Relaxed surfaces of ScAsO4 (I41/amd)

Miller indices refer to the conventional cell with roughly a = 6.7 Å, c = 6.1 Å. A slab's termination, or an adsorbate's site, needn't be the most stable one. Unless it was free, the lattice is the bulk crystal's, which may come from another functional.

A (100) slab (8 As, 32 O and 8 Sc atoms), relaxed in r2SCAN:
48
Lattice="6.1195 0 0 0 6.7252 0 0 0 27.5011" pbc="T T F"
O 0.473 1.681 7.467
O 5.647 5.044 7.467
O 4.196 0.448 8.602
As 5.374 1.681 8.603
O 4.196 2.914 8.602
O 1.923 3.811 8.602
As 0.745 5.044 8.603
O 1.923 6.277 8.602
Sc 2.213 1.681 8.788
Sc 3.906 5.044 8.788
O 0.292 1.681 9.974
O 5.827 5.044 9.974
O 2.685 1.681 10.824
O 3.434 5.044 10.824
O 4.935 0.421 12.07
Sc 0.744 1.681 12.057
As 3.82 1.681 12.077
O 4.935 2.941 12.07
O 1.184 3.784 12.07
As 2.299 5.044 12.077
Sc 5.375 5.044 12.057
O 1.184 6.304 12.07
O 2.706 1.681 13.334
O 3.414 5.044 13.334
O 0.354 1.681 14.167
O 5.766 5.044 14.167
O 4.244 0.421 15.431
Sc 2.316 1.681 15.444
As 5.359 1.681 15.424
O 4.244 2.941 15.431
O 1.875 3.784 15.431
As 0.761 5.044 15.424
Sc 3.804 5.044 15.444
O 1.875 6.304 15.431
O 0.374 1.681 16.677
O 5.745 5.044 16.677
O 2.767 1.681 17.527
O 3.352 5.044 17.527
Sc 0.847 1.681 18.714
Sc 5.273 5.044 18.714
O 4.983 0.448 18.899
As 3.805 1.681 18.898
O 4.983 2.914 18.899
O 1.137 3.811 18.899
As 2.315 5.044 18.898
O 1.137 6.277 18.899
O 2.587 1.681 20.034
O 3.533 5.044 20.034

A (310) slab (10 As, 40 O and 10 Sc atoms), relaxed in r2SCAN:
60
Lattice="6.1195 0 0 -3.0598 10.6336 0 0 0 26.8545" pbc="T T F"
O 2.471 9.87 7.486
O 2.048 0.429 8.061
O 3.472 6.433 8.52
As -2.327 10.101 8.516
Sc 0.725 9.978 8.753
O -1.281 8.796 8.964
O 1.091 7.989 9.189
O 2.572 3.293 9.629
As 2.279 6.826 9.605
Sc -0.908 6.9 9.78
O 2.775 10.552 9.837
O 1.099 5.673 10.005
O -1.156 4.84 10.286
O 3.402 0.106 10.64
As 3.791 3.678 10.695
Sc 0.831 3.752 10.868
O 3.303 7.269 10.906
O 4.973 2.504 11.055
O 1.175 1.729 11.491
O -0.396 7.569 11.696
As 2.293 0.523 11.848
Sc 5.373 0.54 11.801
O 2.776 4.141 11.994
O -1.885 9.961 12.242
O 1.852 9.159 12.465
O 0.372 4.398 12.784
As 0.747 7.963 12.875
Sc 3.77 7.972 12.881
O 3.432 0.934 13.013
O 1.856 6.769 13.285
O 4.263 5.991 13.569
O 5.748 1.193 13.841
As -0.747 4.797 13.98
Sc 2.35 4.788 13.973
O -0.372 8.363 14.07
O 4.267 3.601 14.389
O 1.885 2.799 14.612
O 3.343 8.619 14.861
As 0.767 1.604 15.007
Sc 3.806 1.586 15.054
O 0.396 5.191 15.159
O 1.885 0.398 15.363
O 1.147 10.256 15.799
O 2.816 5.492 15.948
Sc -0.831 9.008 15.986
O -0.342 2.02 16.215
As 2.328 9.082 16.16
O 1.156 7.92 16.569
O -1.099 7.087 16.849
O 3.345 2.208 17.017
Sc 0.908 5.86 17.075
As 3.84 5.934 17.249
O -2.572 9.467 17.226
O -1.091 4.771 17.665
O 1.281 3.964 17.89
Sc -0.725 2.782 18.101
As 2.327 2.659 18.338
O 2.647 6.327 18.334
O 1.012 1.698 18.793
O 3.649 2.89 19.368
